Relaxed structures from a DFT study of H on N's site at the perfect basal screw dislocation in GaN (P63mc)

They can include metastable forms and reference structures, such as a clean host or a free molecule. Learned potentials proposed many of the starting structures, and made any amorphous part.

The defect in the dipole's cell (Ga288HN287, charge +1, net moment 1 μB), relaxed in r2SCAN:
576
Lattice="16.6421 -15.5336 1.5917 16.5744 15.5336 -1.592 0 0 12.7345" pbc="T T T"
N 23.262 7.472 -0.653
Ga 10.365 8.085 -0.64
Ga 23.248 5.539 -0.529
N 12.206 7.454 -0.483
Ga 21.421 8.108 -0.498
N 21.433 10.055 -0.487
Ga 12.212 10.669 -0.505
N 21.421 4.886 -0.374
Ga 12.22 5.501 -0.419
N 17.739 7.459 -0.401
Ga 15.898 8.092 -0.4
N 15.9 10.043 -0.412
Ga 17.739 10.683 -0.399
N 15.907 4.864 -0.309
Ga 17.74 5.51 -0.313
N 17.734 12.633 -0.329
Ga 15.896 13.267 -0.315
N 12.206 2.263 -0.181
Ga 21.362 2.94 -0.185
N 17.73 2.275 -0.124
Ga 15.894 2.915 -0.139
N 15.931 -0.318 0.141
Ga 17.759 0.327 0.117
N 21.442 -0.317 0.215
Ga 12.241 0.318 0.185
N 3.857 2.276 0.203
Ga 29.728 2.922 0.189
N 17.769 -2.903 0.323
Ga 15.929 -2.268 0.302
Ga 23.242 0.346 0.309
N 12.245 -2.92 0.395
Ga 21.456 -2.272 0.417
N 10.43 -0.323 0.382
Ga 10.414 -2.266 0.539
N 25.973 2.242 0.481
Ga 23.306 -4.85 0.644
N 23.298 -2.889 0.612
Ga 7.61 2.904 0.558
N 7.613 4.854 0.606
N 10.401 -5.5 0.666
Ga 26.029 5.532 0.699
N 27.011 -5.491 0.914
Ga 6.699 -4.84 0.95
N 9.43 7.444 0.938
Ga 24.194 8.113 0.917
N 6.691 -2.888 0.97
Ga 27.023 -2.275 1.021
N 24.21 4.869 1.034
Ga 9.444 5.489 0.959
N 27.034 -0.328 1.147
N 20.499 7.469 1.11
Ga 13.136 8.084 1.116
N 13.14 10.035 1.091
Ga 20.503 10.688 1.121
N 28.854 -2.914 1.175
Ga 4.855 -2.266 1.176
N 9.393 2.25 1.243
Ga 24.196 2.919 1.154
N 13.149 4.86 1.197
Ga 20.49 5.524 1.218
N 14.977 7.453 1.192
Ga 18.657 8.1 1.186
N 18.664 10.049 1.185
Ga 14.979 10.673 1.182
Ga 6.646 0.353 1.317
N 18.661 4.873 1.289
Ga 14.983 5.502 1.268
N 14.978 12.624 1.262
Ga 18.66 13.27 1.271
N 4.838 -0.315 1.386
N 32.531 -0.315 1.428
Ga 28.844 0.32 1.379
N 20.456 2.275 1.43
Ga 13.137 2.912 1.401
Ga 1.147 0.329 1.467
N 14.972 2.27 1.468
Ga 18.633 2.923 1.457
N 14.976 -13.262 1.707
Ga 18.677 -12.611 1.744
N 18.681 -0.318 1.738
Ga 15.001 0.321 1.716
N 13.176 -0.323 1.792
Ga 20.5 0.335 1.76
N 28.805 2.265 1.772
Ga 4.794 2.927 1.834
N 18.694 -10.661 1.908
Ga 15.015 -10.027 1.923
N 15.009 -2.908 1.91
Ga 18.687 -2.269 1.91
N 13.174 -10.671 1.997
Ga 20.533 -10.021 1.994
N 15.004 -8.08 1.996
Ga 18.692 -7.439 2.007
N 18.694 -5.489 1.999
Ga 15.008 -4.856 1.998
N 20.527 -2.903 2.007
Ga 13.17 -2.271 1.96
N 24.284 -0.307 2.009
Ga 9.446 0.322 1.965
N 6.59 2.245 2.021
Ga 26.992 2.922 2.019
N 20.531 -8.072 2.089
Ga 13.168 -7.439 2.072
N 13.169 -5.495 2.084
Ga 20.534 -4.857 2.067
N 9.464 -2.902 2.174
Ga 24.244 -2.261 2.214
N 26.994 4.863 2.224
Ga 6.662 5.487 2.187
N 9.455 -8.066 2.265
Ga 24.234 -7.452 2.292
N 24.24 -5.495 2.255
Ga 9.472 -4.849 2.272
N 7.631 -5.476 2.525
Ga 26.078 -4.864 2.494
N 23.264 7.455 2.527
Ga 10.367 8.076 2.543
N 26.068 -2.909 2.567
Ga 7.641 -2.251 2.552
N 10.389 4.852 2.593
Ga 23.261 5.506 2.634
Ga 26.05 0.318 2.748
N 12.208 7.448 2.701
Ga 21.426 8.103 2.688
N 21.434 10.052 2.698
Ga 12.213 10.659 2.678
N 3.923 -2.896 2.768
Ga 29.785 -2.278 2.794
N 7.686 -0.308 2.759
N 23.192 2.247 2.819
Ga 10.379 2.908 2.833
N 21.426 4.879 2.805
Ga 12.221 5.497 2.765
N 17.74 7.459 2.785
Ga 15.899 8.089 2.784
N 15.904 10.039 2.772
Ga 17.742 10.681 2.786
N 29.788 -0.326 2.945
N 15.905 4.864 2.876
Ga 17.738 5.51 2.875
N 17.741 12.631 2.855
Ga 15.905 13.261 2.869
N 2.078 -0.313 3.033
Ga 3.903 0.342 3.025
Ga 31.615 0.318 3.042
N 12.207 2.263 3.004
Ga 15.889 2.915 3.049
Ga 21.392 2.93 2.978
N 17.722 2.273 3.068
N 17.751 -13.259 3.31
Ga 15.922 -12.617 3.316
N 15.926 -0.319 3.327
Ga 17.752 0.326 3.305
N 21.444 -0.322 3.393
Ga 12.241 0.318 3.369
N 3.859 2.276 3.385
Ga 29.761 2.912 3.364
N 15.935 -10.67 3.498
Ga 17.773 -10.025 3.507
N 17.766 -2.904 3.51
Ga 15.927 -2.268 3.488
Ga 23.25 0.341 3.467
N 21.461 -10.656 3.587
Ga 12.253 -10.023 3.619
N 17.768 -8.076 3.592
Ga 15.93 -7.441 3.587
N 15.931 -5.492 3.591
Ga 17.77 -4.855 3.583
N 12.246 -2.915 3.58
Ga 21.456 -2.275 3.598
N 10.43 -0.322 3.567
N 25.987 2.239 3.56
N 12.237 -8.078 3.671
Ga 21.462 -7.445 3.696
N 21.466 -5.492 3.675
Ga 12.245 -4.859 3.683
Ga 10.413 -2.265 3.725
Ga 7.609 2.904 3.743
Ga 10.4 -7.435 3.839
Ga 23.304 -4.857 3.824
N 23.295 -2.899 3.791
N 7.612 4.854 3.791
N 23.3 -8.092 3.862
N 10.404 -5.49 3.853
Ga 26.046 5.503 3.856
N 27.015 -5.505 4.097
Ga 6.698 -4.836 4.138
Ga 9.443 5.489 4.144
N 9.43 7.443 4.124
Ga 24.199 8.097 4.094
N 6.69 -2.885 4.156
Ga 27.025 -2.287 4.191
N 24.221 4.853 4.208
N 27.047 -0.34 4.307
Ga 24.216 2.904 4.282
N 20.501 7.463 4.293
Ga 13.138 8.079 4.3
N 13.143 10.028 4.275
Ga 20.505 10.684 4.306
N 28.857 -2.926 4.358
Ga 4.853 -2.265 4.361
N 9.393 2.25 4.428
N 13.149 4.859 4.383
Ga 20.498 5.517 4.397
N 14.978 7.451 4.377
Ga 18.661 8.097 4.371
N 18.665 10.046 4.372
Ga 14.982 10.668 4.365
N 14.986 12.617 4.445
Ga 6.644 0.353 4.502
N 18.666 4.871 4.472
Ga 14.984 5.5 4.455
Ga 18.66 13.268 4.458
N 4.836 -0.315 4.572
N 32.547 -0.322 4.613
Ga 28.858 0.303 4.551
N 20.471 2.273 4.604
Ga 13.137 2.912 4.588
Ga 18.645 2.921 4.637
Ga 1.157 0.328 4.651
N 14.972 2.27 4.657
N 15.009 -13.267 4.896
Ga 18.681 -12.611 4.926
N 18.685 -0.318 4.921
Ga 15 0.322 4.903
Ga 20.506 0.333 4.938
N 28.824 2.249 4.938
N 13.176 -0.323 4.978
Ga 4.792 2.927 5.02
N 18.695 -10.661 5.092
Ga 15.018 -10.029 5.106
N 15.008 -2.909 5.096
Ga 13.17 -2.271 5.146
Ga 18.689 -2.269 5.093
Ga 9.445 0.322 5.149
Ga 27.012 2.913 5.099
N 13.183 -10.677 5.178
Ga 20.533 -10.022 5.178
N 15.007 -8.081 5.18
Ga 18.692 -7.44 5.191
N 18.694 -5.489 5.183
Ga 15.008 -4.858 5.183
N 20.528 -2.905 5.19
N 24.286 -0.323 5.176
N 6.588 2.245 5.206
N 20.532 -8.073 5.275
Ga 13.169 -7.444 5.255
N 13.17 -5.498 5.269
Ga 20.535 -4.859 5.251
N 9.461 -8.086 5.443
N 24.237 -5.5 5.438
N 9.463 -2.904 5.359
Ga 24.244 -2.274 5.387
N 27.003 4.843 5.395
Ga 6.662 5.488 5.372
Ga 24.233 -7.457 5.475
Ga 9.472 -4.851 5.459
N 7.633 -5.487 5.707
Ga 26.077 -4.878 5.671
N 26.067 -2.927 5.736
Ga 7.64 -2.251 5.738
N 23.27 7.444 5.706
Ga 10.366 8.08 5.729
N 10.389 4.853 5.778
Ga 23.27 5.494 5.804
N 7.686 -0.308 5.944
Ga 26.057 0.292 5.877
Ga 12.221 5.499 5.95
N 12.208 7.452 5.887
Ga 21.431 8.096 5.87
N 21.437 10.047 5.882
Ga 12.22 10.651 5.862
N 3.923 -2.898 5.953
Ga 29.794 -2.29 5.971
N 23.203 2.239 5.997
Ga 10.379 2.909 6.018
N 21.433 4.874 5.986
N 17.741 7.456 5.969
Ga 15.9 8.088 5.97
N 15.902 10.039 5.96
Ga 17.741 10.68 5.971
N 17.736 12.631 6.042
N 29.812 -0.34 6.115
N 15.91 4.863 6.061
Ga 17.743 5.507 6.058
Ga 15.898 13.261 6.058
N 2.076 -0.315 6.224
Ga 3.902 0.341 6.213
Ga 31.63 0.314 6.22
N 12.205 2.263 6.188
Ga 15.899 2.913 6.234
Ga 21.405 2.926 6.152
N 17.737 2.273 6.255
N 17.765 -13.26 6.496
Ga 15.941 -12.618 6.5
N 15.932 -0.318 6.512
Ga 17.76 0.325 6.49
Ga 29.779 2.907 6.522
N 21.45 -0.325 6.572
Ga 12.24 0.319 6.554
Ga 23.256 0.337 6.628
N 25.987 2.215 6.641
N 3.858 2.276 6.573
N 15.937 -10.67 6.684
Ga 17.775 -10.025 6.692
N 17.769 -2.904 6.695
Ga 15.929 -2.269 6.672
N 21.461 -10.656 6.772
Ga 12.258 -10.033 6.796
N 17.769 -8.076 6.777
Ga 15.93 -7.443 6.773
N 15.932 -5.494 6.776
Ga 17.771 -4.855 6.768
N 12.245 -2.922 6.765
Ga 21.458 -2.277 6.779
N 10.43 -0.323 6.751
N 12.239 -8.088 6.853
Ga 21.462 -7.444 6.881
N 21.467 -5.49 6.86
Ga 12.242 -4.868 6.868
Ga 10.413 -2.266 6.909
Ga 7.609 2.905 6.927
N 23.3 -8.089 7.049
Ga 10.399 -7.456 7.022
N 10.402 -5.506 7.038
Ga 23.306 -4.858 7.008
N 23.299 -2.898 6.974
N 7.612 4.855 6.975
Ga 26.052 5.457 7.039
N 27.014 -5.498 7.285
Ga 6.701 -4.844 7.321
N 6.691 -2.891 7.34
Ga 27.039 -2.33 7.346
Ga 9.443 5.491 7.328
N 9.43 7.446 7.309
Ga 24.206 8.083 7.274
N 27.091 -0.396 7.408
Ga 24.233 2.903 7.448
N 24.22 4.845 7.39
N 28.871 -2.937 7.539
Ga 4.855 -2.267 7.545
N 20.504 7.459 7.476
Ga 13.136 8.085 7.488
N 13.138 10.036 7.469
Ga 20.505 10.683 7.488
N 9.392 2.25 7.611
N 13.149 4.86 7.567
Ga 14.984 5.502 7.637
Ga 20.504 5.512 7.578
N 14.976 7.453 7.561
Ga 18.662 8.096 7.553
N 18.666 10.045 7.555
Ga 14.977 10.672 7.552
N 14.972 12.623 7.633
Ga 18.66 13.269 7.641
Ga 28.889 0.277 7.712
Ga 6.645 0.353 7.686
N 18.673 4.867 7.657
N 4.837 -0.317 7.756
N 32.533 -0.32 7.809
Ga 1.148 0.327 7.841
N 14.973 2.27 7.838
N 20.504 2.271 7.795
Ga 13.138 2.913 7.77
Ga 18.663 2.918 7.824
N 15.022 -13.272 8.074
Ga 18.678 -12.613 8.116
N 18.698 -0.315 8.106
Ga 15.001 0.321 8.085
Ga 20.525 0.33 8.125
N 28.87 2.221 8.098
N 13.177 -0.324 8.161
Ga 27.047 2.766 8.182
Ga 4.793 2.927 8.205
N 18.695 -10.662 8.278
Ga 15.016 -10.033 8.292
N 15.007 -2.912 8.279
Ga 13.17 -2.272 8.329
Ga 18.693 -2.267 8.278
Ga 9.445 0.322 8.332
N 13.178 -10.688 8.363
Ga 20.533 -10.021 8.363
N 15.004 -8.085 8.365
Ga 13.163 -7.458 8.442
Ga 18.693 -7.439 8.376
N 18.698 -5.488 8.368
Ga 15.006 -4.862 8.367
Ga 20.538 -4.854 8.437
N 20.535 -2.898 8.377
N 24.295 -0.315 8.351
N 6.589 2.245 8.39
N 20.532 -8.072 8.459
N 13.168 -5.51 8.455
N 9.463 -2.907 8.542
N 9.468 -8.123 8.631
N 24.242 -5.489 8.624
Ga 9.472 -4.855 8.639
Ga 24.244 -2.276 8.569
N 26.97 4.714 8.598
Ga 6.662 5.491 8.556
Ga 24.235 -7.449 8.66
N 7.637 -5.498 8.889
Ga 26.081 -4.86 8.863
N 26.077 -2.895 8.924
Ga 7.641 -2.253 8.921
Ga 26.108 0.224 8.933
N 23.268 7.447 8.887
Ga 10.365 8.085 8.914
N 10.389 4.853 8.961
Ga 23.266 5.503 8.985
Ga 12.204 10.676 9.047
N 3.923 -2.9 9.136
N 7.687 -0.309 9.127
Ga 12.22 5.5 9.133
N 12.205 7.452 9.071
Ga 21.43 8.099 9.051
N 15.901 10.042 9.143
N 21.437 10.048 9.064
Ga 29.779 -2.282 9.165
N 23.311 2.263 9.234
Ga 10.379 2.909 9.2
N 15.909 4.864 9.243
N 21.439 4.868 9.171
Ga 17.743 5.508 9.239
N 17.74 7.457 9.151
Ga 15.899 8.091 9.152
Ga 17.74 10.681 9.153
N 17.733 12.632 9.224
Ga 15.896 13.266 9.24
N 29.768 -0.328 9.327
Ga 21.436 2.921 9.342
N 2.076 -0.315 9.408
Ga 3.901 0.341 9.396
Ga 31.6 0.318 9.416
N 12.206 2.263 9.37
N 17.734 2.273 9.43
Ga 15.898 2.914 9.413
N 17.751 -13.261 9.687
Ga 15.921 -12.623 9.696
N 15.933 -0.319 9.693
Ga 12.241 0.318 9.736
Ga 17.761 0.326 9.671
Ga 29.719 2.914 9.741
N 21.483 -0.306 9.76
Ga 23.309 0.344 9.847
N 3.857 2.276 9.756
N 15.933 -10.675 9.87
Ga 17.772 -10.026 9.876
N 12.245 -2.921 9.947
N 17.77 -2.903 9.877
Ga 15.929 -2.269 9.854
N 10.43 -0.323 9.933
N 21.462 -10.655 9.956
Ga 12.235 -10.072 9.984
N 12.225 -8.118 10.038
N 17.768 -8.077 9.96
Ga 15.929 -7.443 9.955
N 15.932 -5.495 9.959
N 21.471 -5.486 10.043
Ga 12.242 -4.865 10.048
Ga 17.771 -4.854 9.95
Ga 21.467 -2.264 9.965
Ga 21.464 -7.441 10.065
Ga 10.413 -2.266 10.091
Ga 7.61 2.905 10.11
N 23.302 -8.086 10.232
Ga 10.396 -7.454 10.2
N 10.403 -5.507 10.218
Ga 23.309 -4.848 10.196
N 23.308 -2.885 10.163
N 7.613 4.855 10.157
Ga 26.035 5.476 10.22
N 27.009 -5.492 10.47
Ga 6.702 -4.846 10.501
N 6.692 -2.893 10.522
Ga 9.443 5.492 10.511
N 9.43 7.447 10.491
Ga 24.2 8.09 10.458
Ga 27.002 -2.244 10.556
H 25.734 2.57 10.584
N 24.191 4.898 10.597
N 13.135 10.042 10.642
N 28.832 -2.897 10.728
Ga 4.856 -2.267 10.727
N 26.975 -0.237 10.657
N 13.149 4.861 10.749
N 14.974 7.455 10.743
N 20.503 7.463 10.657
Ga 13.134 8.09 10.667
Ga 18.66 8.097 10.735
N 18.665 10.047 10.737
Ga 14.974 10.678 10.733
Ga 20.504 10.686 10.67
N 9.393 2.25 10.794
Ga 24.058 2.994 10.822
N 18.669 4.871 10.838
Ga 14.983 5.503 10.819
Ga 20.5 5.516 10.76
N 14.966 12.631 10.813
Ga 18.659 13.271 10.822
N 4.838 -0.317 10.938
Ga 28.813 0.336 10.916
Ga 6.645 0.353 10.868
N 32.53 -0.317 10.988
Ga 1.145 0.329 11.022
N 14.972 2.27 11.018
N 20.489 2.279 10.966
Ga 13.138 2.913 10.952
Ga 18.653 2.921 10.998
N 14.976 -13.266 11.274
Ga 18.677 -12.612 11.299
N 13.177 -0.324 11.343
N 18.698 -0.314 11.285
Ga 15.001 0.321 11.266
Ga 20.523 0.338 11.302
N 28.706 2.287 11.312
Ga 4.794 2.928 11.387
N 18.695 -10.662 11.461
Ga 15.011 -10.032 11.473
Ga 20.533 -10.02 11.546
N 15.002 -8.084 11.546
N 18.698 -5.487 11.55
Ga 15.006 -4.86 11.548
N 15.007 -2.911 11.462
Ga 13.17 -2.272 11.511
Ga 18.693 -2.266 11.459
Ga 9.446 0.322 11.515
N 13.169 -10.682 11.554
N 20.532 -8.071 11.641
Ga 13.163 -7.452 11.616
Ga 18.693 -7.438 11.558
N 13.168 -5.506 11.632
Ga 20.538 -4.853 11.618
N 20.535 -2.898 11.555
N 24.279 -0.286 11.581
N 6.589 2.245 11.573
N 9.464 -2.906 11.724
Ga 26.946 3.008 11.731
Ga 6.662 5.49 11.738
N 9.462 -8.109 11.803
Ga 24.235 -7.447 11.844
N 24.243 -5.486 11.808
Ga 9.471 -4.853 11.821
Ga 24.241 -2.249 11.769
N 26.983 4.91 11.801
Ga 26.079 -4.847 12.045
N 7.635 -5.493 12.073
N 26.071 -2.882 12.114
Ga 7.641 -2.252 12.102
N 10.39 4.853 12.143
N 3.922 -2.897 12.318
Ga 29.773 -2.262 12.344
N 7.687 -0.309 12.309
Ga 26.031 0.324 12.333
N 23.164 2.266 12.426
Ga 10.379 2.909 12.383
N 29.759 -0.304 12.489
N 2.075 -0.313 12.587
Ga 3.902 0.341 12.577
Ga 31.598 0.322 12.591
N 17.747 -13.258 12.866
Ga 15.919 -12.617 12.872
N 15.932 -10.669 13.05
N 21.462 -10.655 13.139
Ga 17.771 -10.024 13.058
N 17.767 -8.075 13.142
Ga 15.928 -7.442 13.137
N 15.931 -5.493 13.141
Ga 17.77 -4.854 13.132
Ga 12.257 -10.014 13.171
N 12.236 -8.076 13.222
Ga 21.463 -7.442 13.247
N 21.468 -5.487 13.226
Ga 12.242 -4.866 13.231
N 23.301 -8.088 13.413
Ga 10.394 -7.448 13.382
